Relaxed structures from a DFT study of the Σ7 (21-30) twin boundary in WC-type MoP

They can include metastable forms and reference structures, such as a clean host or a free molecule. Learned potentials proposed many of the starting structures, and made any amorphous part.

One form of the boundary (MoP), relaxed in r2SCAN:
{"group": "Pmn2_1", "cell": {"a": 3.181, "b": 8.56, "c": 25.695}, "sites": [["Mo", "2a", 0, 0.1193, 0.368], ["Mo", "2a", 0, 0.1859, 0.4938], ["Mo", "2a", 0, 0.2569, 0.6185], ["Mo", "2a", 0, 0.3372, 0.7394], ["Mo", "2a", 0, 0.4114, 0.2922], ["Mo", "2a", 0, 0.4686, 0.4137], ["Mo", "2a", 0, 0.5441, 0.5357], ["Mo", "2a", 0, 0.6111, 0.6562], ["Mo", "2a", 0, 0.7514, 0.3357], ["Mo", "2a", 0, 0.8321, 0.453], ["Mo", "2a", 0, 0.9021, 0.5779], ["Mo", "2a", 0, 0.9677, 0.7032], ["P", "2a", 0, 0.0273, 0.0087], ["P", "2a", 0, 0.0926, 0.884], ["P", "2a", 0, 0.254, 0.2135], ["P", "2a", 0, 0.3115, 0.0896], ["P", "2a", 0, 0.3837, 0.967], ["P", "2a", 0, 0.4572, 0.8449], ["P", "2a", 0, 0.5993, 0.1727], ["P", "2a", 0, 0.6718, 0.0492], ["P", "2a", 0, 0.7439, 0.9246], ["P", "2a", 0, 0.8201, 0.7946], ["P", "2a", 0, 0.8805, 0.2561], ["P", "2a", 0, 0.9567, 0.1336]]}

The cleaved cell (24 Mo and 24 P atoms, net moment 1.8 μB), relaxed in r2SCAN:
48
Lattice="3.1813 0 0 0 8.5596 0 0 0 38.6954" pbc="T T F"
P 2.386 1.391 7.054
Mo 0.795 3.254 7.13
Mo 0.795 6.464 8.092
P 2.386 4.715 8.155
Mo 0.795 1.011 8.969
P 2.386 7.758 9.29
Mo 0.795 4.093 9.967
P 2.386 2.261 10.351
Mo 0.795 7.108 11.059
P 2.386 5.265 11.408
Mo 0.795 1.605 12.107
P 2.386 8.326 12.476
Mo 0.795 4.655 13.187
P 2.386 2.812 13.533
Mo 0.795 7.736 14.264
P 2.386 5.908 14.559
Mo 0.795 2.207 15.315
P 2.386 0.378 15.7
Mo 0.795 5.239 16.269
P 2.386 3.441 16.702
Mo 0.795 8.286 17.487
P 2.386 6.383 17.751
Mo 0.795 2.895 18.418
P 2.386 1.027 18.846
Mo 2.386 5.05 19.784
P 0.795 7.03 19.833
Mo 2.386 2.143 20.888
P 0.795 3.926 21.137
Mo 2.386 7.549 21.72
P 0.795 0.805 22.128
Mo 2.386 4.558 22.905
P 0.795 6.378 23.179
Mo 2.386 1.454 23.899
P 0.795 3.299 24.284
Mo 2.386 6.987 24.949
P 0.795 0.251 25.327
Mo 2.386 3.916 26.053
P 0.795 5.773 26.386
Mo 2.386 0.855 27.096
P 0.795 2.677 27.442
Mo 2.386 6.368 28.166
P 0.795 8.21 28.514
Mo 2.386 3.291 29.172
P 0.795 5.106 29.555
Mo 2.386 0.274 30.238
P 0.795 2.16 30.732
Mo 2.386 5.834 31.16
P 0.795 7.545 31.642

The cleaved cell (14 Mo and 14 P atoms, net moment 1.2 μB), relaxed in r2SCAN:
28
Lattice="3.1813 0 0 0 8.5596 0 0 0 27.8257" pbc="T T F"
P 1.586 7.541 6.975
Mo 3.177 5.676 7.052
Mo 3.177 2.476 8.011
P 1.586 4.222 8.081
Mo 3.177 7.923 8.885
P 1.586 1.177 9.206
Mo 3.177 4.844 9.89
P 1.586 6.678 10.277
Mo 3.177 1.832 10.974
P 1.586 3.67 11.333
Mo 3.177 7.328 12.04
P 1.586 0.608 12.386
Mo 3.177 4.271 13.115
P 1.586 6.11 13.456
Mo 3.177 1.206 14.156
P 1.586 3.034 14.51
Mo 3.177 6.718 15.224
P 1.586 0.002 15.591
Mo 3.177 3.65 16.268
P 1.586 5.476 16.618
Mo 3.177 0.615 17.369
P 1.586 2.458 17.702
Mo 3.177 6.088 18.355
P 1.586 7.903 18.747
Mo 3.177 3.074 19.425
P 1.586 4.964 19.917
Mo 3.177 0.091 20.344
P 1.586 1.803 20.851
